Relaxed structures from a DFT study of SiMe3(OH) adsorbed on hydroxylated monoclinic HfO2(-111), with 2.3 terminal OH and 2.3 bridging OH per nm²

They can include metastable forms and reference structures, such as a clean host or a free molecule. Learned potentials proposed many of the starting structures, and made any amorphous part.

A slab (C3H22Hf36O79Si), relaxed in r2SCAN+rVV10 with the first 45 atoms held:
141
Lattice="11.8704 0 0 -4.9449 11.0328 0 0 0 32" pbc="T T F"
H 5.751 0.775 5.004
H 0.148 4.439 5
H 6.411 8.122 5.001
O 6.536 0.742 5.556
O 0.933 4.409 5.553
O 7.196 8.091 5.554
H 7.313 2.317 5.789
H 1.708 5.995 5.787
H -3.897 9.674 5.787
O 7.827 3.063 6.194
O 2.221 6.74 6.193
O -3.384 10.418 6.194
O 10.59 0.437 6.717
O 4.985 4.115 6.717
O -0.62 7.793 6.717
O 4.18 0.523 6.891
O -1.425 4.201 6.891
O 4.84 7.878 6.891
O 1.743 1.992 7.309
Hf 9.5 2.307 7.263
O 8.008 5.67 7.308
Hf 3.895 5.984 7.263
O 2.403 9.348 7.307
Hf -1.71 9.662 7.263
Hf 6.26 0.164 7.485
O 8.253 0.694 7.528
Hf 3.756 2.563 7.468
Hf 0.655 3.841 7.484
O 2.648 4.372 7.528
Hf -1.849 6.241 7.467
Hf 6.92 7.519 7.484
O -2.957 8.05 7.527
Hf 4.416 9.918 7.467
Hf 0.508 0.409 7.787
Hf 6.774 4.087 7.787
Hf 1.168 7.764 7.787
O 5.817 2.115 8.188
O 0.213 5.793 8.187
O 6.478 9.47 8.187
O -0.555 2.245 8.378
O 5.71 5.923 8.378
O 0.104 9.6 8.378
O 8.502 3.201 8.729
O 2.897 6.879 8.728
O -2.708 10.556 8.728
O 3.698 2.774 9.442
O -1.902 6.443 9.433
O 4.359 10.125 9.433
O 6.609 0.152 9.795
O 1.018 3.826 9.799
O 7.273 7.505 9.78
O 0.205 0.301 9.939
O 6.47 3.978 9.942
O 0.868 7.651 9.941
Hf 5.47 1.992 10.324
Hf -0.105 5.651 10.297
Hf 6.151 9.331 10.293
Hf -0.263 2.281 10.545
Hf 5.997 5.956 10.545
Hf 0.392 9.634 10.544
O 4.219 0.409 10.618
O -1.378 4.093 10.605
O 4.88 7.77 10.602
O 9.625 1.682 10.674
Hf 8.516 3.502 10.742
O 4.025 5.358 10.692
O -1.586 9.036 10.672
Hf 2.908 7.169 10.75
Hf -2.703 10.848 10.751
Hf 8.361 0.115 10.977
Hf 2.779 3.781 11.026
Hf -2.848 7.476 10.978
O 8.036 5.479 11.346
O 1.765 1.792 11.366
O 2.432 9.15 11.351
O 7.243 1.954 11.509
O 1.638 5.624 11.523
O -3.982 9.301 11.501
O -1.054 6.684 11.845
O 4.536 2.975 11.893
O 5.205 10.356 11.851
O -0.293 2.532 12.577
O 5.994 6.258 12.569
O 0.384 9.888 12.576
O 8.832 3.534 12.898
O 3.196 7.218 12.919
O -2.42 10.856 12.906
O 2.424 3.651 13.133
O -3.174 7.346 13.078
O 3.076 11.016 13.085
Hf 1.462 1.671 13.51
Hf 7.737 5.372 13.49
Hf 2.13 9.036 13.501
Hf 7.595 1.951 13.729
O -0.017 5.072 13.736
O 5.605 1.383 13.774
Hf 1.982 5.613 13.799
Hf -1.114 6.893 13.808
O 6.252 8.758 13.763
Hf -3.624 9.281 13.806
Hf 5.148 10.57 13.813
Hf 4.483 3.213 13.949
O 6.518 3.79 13.866
O 0.231 0.096 14.015
Hf -1.26 3.475 14.035
Hf 5.002 7.153 14.036
O 0.899 7.456 14.004
Hf -0.613 10.827 14.027
O 9.622 1.573 14.415
O 4.041 5.282 14.414
O -1.546 8.926 14.415
O 3.223 1.596 14.564
O -2.348 5.344 14.574
O 3.915 9.028 14.579
O 0.405 2.713 15.106
O 6.686 6.383 15.095
O 1.071 10.062 15.114
H 0.914 3.479 15.483
H 7.205 7.135 15.491
H 1.577 10.789 15.525
O 1.659 5.027 15.73
O 7.974 8.676 15.735
O 7.245 1.604 15.768
H 6.002 2.46 16.072
O 5.135 3.004 16.105
H 8.022 1.644 16.332
H 2.431 5.003 16.3
H -3.092 8.628 16.258
H 3.936 5.809 17.213
H 2.279 2.977 17.297
H 5.668 5.692 17.47
Si 4.698 3.448 17.662
C 4.703 5.306 17.807
H 3.103 1.612 18.031
C 3.036 2.703 18.033
H 6.984 3.188 18.581
H 6.095 1.662 18.668
C 6.007 2.744 18.787
H 4.555 5.603 18.849
H 2.674 3.014 19.016
H 5.768 2.946 19.834

A slab (C3H22Hf36O79Si), relaxed in r2SCAN+rVV10 with the first 45 atoms held:
141
Lattice="11.8704 0 0 -4.9449 11.0328 0 0 0 32" pbc="T T F"
H 5.751 0.775 5.004
H 0.148 4.439 5
H 6.411 8.122 5.001
O 6.536 0.742 5.556
O 0.933 4.409 5.553
O 7.196 8.091 5.554
H 7.313 2.317 5.789
H 1.708 5.995 5.787
H -3.897 9.674 5.787
O 7.827 3.063 6.194
O 2.221 6.74 6.193
O -3.384 10.418 6.194
O 10.59 0.437 6.717
O 4.985 4.115 6.717
O -0.62 7.793 6.717
O 4.18 0.523 6.891
O -1.425 4.201 6.891
O 4.84 7.878 6.891
O 1.743 1.992 7.309
Hf 9.5 2.307 7.263
O 8.008 5.67 7.308
Hf 3.895 5.984 7.263
O 2.403 9.348 7.307
Hf -1.71 9.662 7.263
Hf 6.26 0.164 7.485
O 8.253 0.694 7.528
Hf 3.756 2.563 7.468
Hf 0.655 3.841 7.484
O 2.648 4.372 7.528
Hf -1.849 6.241 7.467
Hf 6.92 7.519 7.484
O -2.957 8.05 7.527
Hf 4.416 9.918 7.467
Hf 0.508 0.409 7.787
Hf 6.774 4.087 7.787
Hf 1.168 7.764 7.787
O 5.817 2.115 8.188
O 0.213 5.793 8.187
O 6.478 9.47 8.187
O -0.555 2.245 8.378
O 5.71 5.923 8.378
O 0.104 9.6 8.378
O 8.502 3.201 8.729
O 2.897 6.879 8.728
O -2.708 10.556 8.728
O 3.699 2.77 9.434
O -1.907 6.452 9.441
O 4.363 10.121 9.433
O 6.613 0.149 9.78
O 1.005 3.83 9.795
O 7.284 7.504 9.799
O 0.207 0.296 9.941
O 6.47 3.979 9.939
O 0.866 7.656 9.942
Hf 5.491 1.976 10.294
Hf -0.135 5.669 10.324
Hf 6.161 9.329 10.297
Hf -0.268 2.279 10.544
Hf 6.002 5.959 10.545
Hf 0.392 9.633 10.545
O 4.22 0.415 10.602
O -1.386 4.087 10.617
O 4.887 7.77 10.605
O 9.624 1.681 10.672
O 4.02 5.359 10.674
Hf 2.911 7.179 10.742
O -1.58 9.036 10.692
Hf 8.507 3.493 10.752
Hf -2.697 10.847 10.75
Hf 8.363 0.121 10.977
Hf 2.756 3.794 10.977
Hf -2.825 7.459 11.026
O 2.431 9.157 11.346
O 1.772 1.794 11.351
O 8.031 5.47 11.366
O 7.228 1.946 11.501
O 1.639 5.632 11.509
O -3.967 9.301 11.522
O 5.211 10.361 11.845
O 4.545 3.001 11.851
O -1.069 6.653 11.892
O -0.276 2.534 12.576
O 5.973 6.21 12.578
O 0.39 9.936 12.569
O 8.79 3.501 12.907
O 3.227 7.213 12.898
O -2.408 10.896 12.919
O 2.416 3.661 13.085
O -3.181 7.329 13.133
O 3.092 11.024 13.078
Hf 1.47 1.681 13.501
Hf 7.728 5.349 13.51
Hf 2.133 9.05 13.49
Hf 1.99 5.629 13.729
O 6.249 8.75 13.736
O 5.592 1.403 13.763
Hf 7.586 1.926 13.806
Hf 4.488 3.215 13.813
O 0 5.061 13.775
Hf -3.622 9.291 13.799
Hf 5.152 10.57 13.808
Hf -1.122 6.891 13.949
O 0.913 7.468 13.865
O 0.239 0.102 14.003
Hf -1.273 3.472 14.027
O 6.497 3.774 14.015
Hf 5.006 7.154 14.035
Hf -0.602 10.831 14.036
O 9.664 1.571 14.415
O 4.018 5.251 14.415
O -1.564 8.96 14.414
O 3.255 1.673 14.579
O 9.489 5.274 14.564
O 3.918 9.022 14.574
O 0.412 2.707 15.114
O 6.671 6.391 15.106
O 1.082 10.061 15.094
H 0.917 3.435 15.524
H 7.179 7.156 15.485
H 1.601 10.812 15.491
O 7.315 1.321 15.735
O 7.924 8.712 15.732
O 1.642 5.282 15.768
H 0.397 6.138 16.07
O -0.469 6.68 16.104
H 8.119 1.274 16.259
H 2.421 5.321 16.331
H -3.178 8.694 16.306
H -1.639 9.486 17.198
H 8.543 6.677 17.295
H 0.087 9.361 17.48
Si -0.903 7.125 17.662
C -0.885 8.983 17.806
H 9.356 5.302 18.024
C -2.572 6.393 18.03
H 1.381 6.842 18.578
H 0.477 5.324 18.66
C 0.4 6.407 18.784
H -1.045 9.285 18.844
H -2.93 6.706 19.014
H 0.164 6.607 19.832

A slab (C3H22Hf36O79Si), relaxed in r2SCAN+rVV10 with the first 45 atoms held:
141
Lattice="11.8704 0 0 -4.9449 11.0328 0 0 0 32" pbc="T T F"
H 5.751 0.775 5.004
H 0.148 4.439 5
H 6.411 8.122 5.001
O 6.536 0.742 5.556
O 0.933 4.409 5.553
O 7.196 8.091 5.554
H 7.313 2.317 5.789
H 1.708 5.995 5.787
H -3.897 9.674 5.787
O 7.827 3.063 6.194
O 2.221 6.74 6.193
O -3.384 10.418 6.194
O 10.59 0.437 6.717
O 4.985 4.115 6.717
O -0.62 7.793 6.717
O 4.18 0.523 6.891
O -1.425 4.201 6.891
O 4.84 7.878 6.891
O 1.743 1.992 7.309
Hf 9.5 2.307 7.263
O 8.008 5.67 7.308
Hf 3.895 5.984 7.263
O 2.403 9.348 7.307
Hf -1.71 9.662 7.263
Hf 6.26 0.164 7.485
O 8.253 0.694 7.528
Hf 3.756 2.563 7.468
Hf 0.655 3.841 7.484
O 2.648 4.372 7.528
Hf -1.849 6.241 7.467
Hf 6.92 7.519 7.484
O -2.957 8.05 7.527
Hf 4.416 9.918 7.467
Hf 0.508 0.409 7.787
Hf 6.774 4.087 7.787
Hf 1.168 7.764 7.787
O 5.817 2.115 8.188
O 0.213 5.793 8.187
O 6.478 9.47 8.187
O -0.555 2.245 8.378
O 5.71 5.923 8.378
O 0.104 9.6 8.378
O 8.502 3.201 8.729
O 2.897 6.879 8.728
O -2.708 10.556 8.728
O 3.699 2.769 9.433
O -1.905 6.452 9.443
O 4.362 10.12 9.433
O 6.614 0.147 9.78
O 1.004 3.832 9.796
O 7.283 7.503 9.799
O 0.206 0.297 9.94
O 6.47 3.978 9.938
O 0.866 7.656 9.942
Hf 5.492 1.975 10.293
Hf -0.134 5.669 10.325
Hf 6.16 9.33 10.296
Hf -0.269 2.28 10.545
Hf 6.001 5.959 10.542
Hf 0.393 9.633 10.546
O 4.223 0.414 10.606
O -1.387 4.087 10.617
O 4.886 7.771 10.605
O 9.625 1.679 10.672
O 4.019 5.36 10.674
Hf 2.91 7.18 10.742
O -1.579 9.035 10.69
Hf -2.696 10.847 10.748
Hf 8.508 3.49 10.752
Hf 8.362 0.119 10.98
Hf 2.757 3.795 10.976
Hf -2.825 7.461 11.025
O 1.772 1.795 11.347
O 8.031 5.468 11.363
O 2.43 9.155 11.351
O 7.229 1.944 11.5
O 1.637 5.634 11.51
O -3.967 9.303 11.516
O 4.547 3.002 11.848
O 5.21 10.36 11.845
O -1.066 6.656 11.9
O -0.279 2.534 12.578
O 5.97 6.214 12.574
O 0.389 9.923 12.574
O 8.794 3.497 12.909
O 3.216 7.212 12.903
O -2.403 10.893 12.915
O 2.421 3.659 13.083
O -3.184 7.334 13.126
O 3.091 11.022 13.083
Hf 1.476 1.679 13.493
Hf 7.723 5.35 13.497
Hf 2.129 9.046 13.5
Hf 1.99 5.625 13.734
O 6.25 8.75 13.737
O 5.596 1.401 13.759
Hf 7.589 1.925 13.808
Hf 4.492 3.212 13.809
O 0.001 5.053 13.775
Hf -3.62 9.294 13.793
Hf 5.153 10.569 13.807
O 0.911 7.461 13.924
O 0.239 0.103 13.99
Hf -1.271 3.466 14.037
O 6.499 3.775 14.012
Hf -1.124 6.887 13.953
Hf 5.004 7.155 14.034
Hf -0.601 10.828 14.039
O 9.67 1.566 14.417
O 4.027 5.25 14.41
O -1.559 8.956 14.414
O 9.481 5.285 14.543
O 3.26 1.67 14.575
O 3.919 9.02 14.575
O 0.441 2.699 15.102
O 6.676 6.396 15.105
O 1.081 10.067 15.099
H 0.953 3.428 15.504
H 7.185 7.165 15.472
H 1.598 10.809 15.506
O 7.32 1.351 15.744
O 7.937 8.735 15.725
O 1.673 5.263 15.77
H 0.399 6.161 16.074
O -0.536 6.542 16.164
H 8.124 1.31 16.268
H 2.476 5.305 16.297
H -3.144 8.705 16.271
H 9.203 4.076 16.772
H -0.978 3.496 16.924
C -1.752 4.133 17.366
H 8.395 6.87 17.421
Si -1.191 5.905 17.58
C -2.632 6.944 18.109
H -2.361 7.996 18.224
H 9.896 3.698 18.345
H 0.999 5.311 18.569
C 0.174 5.971 18.845
H 0.57 6.984 18.945
H 8.889 6.593 19.084
H -0.188 5.654 19.826

A slab (C3H22Hf36O79Si), relaxed in r2SCAN+rVV10 with the first 45 atoms held:
141
Lattice="11.8704 0 0 -4.9449 11.0328 0 0 0 32" pbc="T T F"
H 5.751 0.775 5.004
H 0.148 4.439 5
H 6.411 8.122 5.001
O 6.536 0.742 5.556
O 0.933 4.409 5.553
O 7.196 8.091 5.554
H 7.313 2.317 5.789
H 1.708 5.995 5.787
H -3.897 9.674 5.787
O 7.827 3.063 6.194
O 2.221 6.74 6.193
O -3.384 10.418 6.194
O 10.59 0.437 6.717
O 4.985 4.115 6.717
O -0.62 7.793 6.717
O 4.18 0.523 6.891
O -1.425 4.201 6.891
O 4.84 7.878 6.891
O 1.743 1.992 7.309
Hf 9.5 2.307 7.263
O 8.008 5.67 7.308
Hf 3.895 5.984 7.263
O 2.403 9.348 7.307
Hf -1.71 9.662 7.263
Hf 6.26 0.164 7.485
O 8.253 0.694 7.528
Hf 3.756 2.563 7.468
Hf 0.655 3.841 7.484
O 2.648 4.372 7.528
Hf -1.849 6.241 7.467
Hf 6.92 7.519 7.484
O -2.957 8.05 7.527
Hf 4.416 9.918 7.467
Hf 0.508 0.409 7.787
Hf 6.774 4.087 7.787
Hf 1.168 7.764 7.787
O 5.817 2.115 8.188
O 0.213 5.793 8.187
O 6.478 9.47 8.187
O -0.555 2.245 8.378
O 5.71 5.923 8.378
O 0.104 9.6 8.378
O 8.502 3.201 8.729
O 2.897 6.879 8.728
O -2.708 10.556 8.728
O 3.699 2.769 9.433
O -1.905 6.452 9.443
O 4.362 10.12 9.433
O 6.614 0.147 9.78
O 1.004 3.832 9.796
O 7.283 7.503 9.799
O 0.206 0.297 9.94
O 6.47 3.978 9.938
O 0.866 7.656 9.942
Hf 5.492 1.975 10.293
Hf -0.134 5.669 10.325
Hf 6.16 9.33 10.296
Hf -0.269 2.28 10.545
Hf 6.001 5.959 10.542
Hf 0.393 9.633 10.546
O 4.223 0.414 10.605
O -1.387 4.087 10.617
O 4.886 7.771 10.605
O 9.625 1.679 10.672
O 4.019 5.36 10.674
Hf 2.91 7.18 10.742
O -1.579 9.035 10.69
Hf -2.697 10.847 10.748
Hf 8.508 3.49 10.752
Hf 8.362 0.119 10.98
Hf 2.757 3.795 10.976
Hf -2.825 7.461 11.024
O 1.772 1.795 11.347
O 8.03 5.468 11.363
O 2.431 9.155 11.351
O 7.229 1.945 11.499
O 1.637 5.634 11.511
O -3.967 9.304 11.516
O 4.547 3.002 11.848
O 5.21 10.36 11.845
O -1.065 6.656 11.899
O -0.279 2.535 12.578
O 5.97 6.214 12.574
O 0.389 9.924 12.574
O 8.795 3.497 12.909
O 3.216 7.212 12.903
O -2.403 10.893 12.915
O 2.421 3.66 13.083
O -3.184 7.334 13.126
O 3.091 11.022 13.083
Hf 1.476 1.678 13.493
Hf 7.723 5.35 13.497
Hf 2.13 9.046 13.5
Hf 1.99 5.625 13.735
O 6.25 8.75 13.737
O 5.596 1.402 13.759
Hf 7.589 1.925 13.808
Hf 4.492 3.212 13.809
O 0.001 5.053 13.777
Hf -3.62 9.294 13.793
Hf 5.153 10.569 13.807
O 0.91 7.462 13.923
O 0.24 0.102 13.991
Hf -1.271 3.466 14.037
O 6.499 3.775 14.012
Hf -1.124 6.887 13.953
Hf 5.005 7.155 14.034
Hf -0.601 10.828 14.039
O 9.67 1.566 14.417
O 4.027 5.25 14.411
O -1.559 8.956 14.413
O 9.481 5.285 14.542
O 3.26 1.67 14.575
O 3.919 9.02 14.574
O 0.441 2.699 15.103
O 6.676 6.396 15.104
O 1.081 10.067 15.099
H 0.952 3.428 15.505
H 7.186 7.166 15.472
H 1.599 10.81 15.505
O 7.32 1.35 15.743
O 7.939 8.731 15.725
O 1.673 5.268 15.771
H 0.398 6.167 16.073
O -0.54 6.544 16.162
H 8.125 1.31 16.267
H 2.475 5.311 16.301
H -3.14 8.7 16.269
H 9.193 4.077 16.761
H -0.989 3.495 16.912
C -1.762 4.132 17.356
H 8.39 6.872 17.426
Si -1.197 5.902 17.576
C -2.634 6.943 18.111
H -2.36 7.994 18.227
H 9.886 3.694 18.334
H 0.992 5.293 18.559
C 0.17 5.956 18.84
H 0.572 6.966 18.944
H 8.89 6.592 19.087
H -0.192 5.635 19.82
